Relaxed structures from a DFT study of gaseous Ni(CO)2(PMe3); name: dicarbonyl(trimethylphosphine)nickel

They can include metastable forms and fragments. An ion may have rearranged or come apart. Learned potentials proposed many of the starting structures.

The neutral form of Ni(CO)2(PMe3) (5 C, 9 H, 1 Ni, 2 O and 1 P atoms, singlet), relaxed in ωB97X-D3(BJ):
18
pbc="F F F"
Ni -0.666 1.492 -1.069
C -1.263 1.171 -2.72
O -1.642 0.965 -3.781
C -0.532 3.116 -0.343
O -0.439 4.159 0.121
C 1.841 -0.388 0.089
P 0.026 -0.198 0.137
C -0.539 -1.88 -0.294
C -0.303 -0.15 1.932
H 2.174 -1.238 0.704
H 2.165 -0.544 -0.95
H 2.313 0.534 0.459
H -0.274 -2.091 -1.34
H -0.091 -2.646 0.359
H -1.634 -1.928 -0.207
H 0.125 0.773 2.35
H -1.389 -0.127 2.103
H 0.126 -1.021 2.451

The cation of Ni(CO)2(PMe3) (5 C, 9 H, 1 Ni, 2 O and 1 P atoms, charge +1, doublet), relaxed in ωB97X-D3(BJ):
18
pbc="F F F"
Ni -0.553 1.557 -0.948
C -1.49 2.448 0.48
O -2.009 2.892 1.374
C -0.776 2.799 -2.422
O -0.91 3.524 -3.269
C 1.967 -0.648 -0.179
P 0.19 -0.365 0.038
C -0.61 -1.858 -0.607
C -0.078 -0.426 1.829
H 2.268 -1.585 0.312
H 2.209 -0.713 -1.25
H 2.536 0.185 0.259
H -0.421 -1.949 -1.686
H -0.218 -2.751 -0.098
H -1.696 -1.801 -0.445
H 0.441 0.412 2.316
H -1.153 -0.352 2.051
H 0.305 -1.371 2.243

The anion of Ni(CO)2(PMe3) (5 C, 9 H, 1 Ni, 2 O and 1 P atoms, charge -1, doublet), relaxed in ωB97X-D3(BJ):
18
pbc="F F F"
Ni -1.177 1.587 -0.177
C -1.57 2.387 1.342
O -1.809 2.886 2.375
C -1.658 1.981 -1.824
O -1.96 2.211 -2.933
C 1.865 0.072 -0.382
P 0.073 -0.114 0.016
C 0.23 -0.921 1.663
C -0.283 -1.602 -1.011
H 1.957 0.423 -1.42
H 2.29 0.849 0.271
H 2.432 -0.868 -0.257
H 0.924 -1.78 1.657
H -0.767 -1.257 1.987
H 0.58 -0.171 2.388
H -0.278 -1.304 -2.071
H -1.294 -1.962 -0.771
H 0.446 -2.417 -0.853
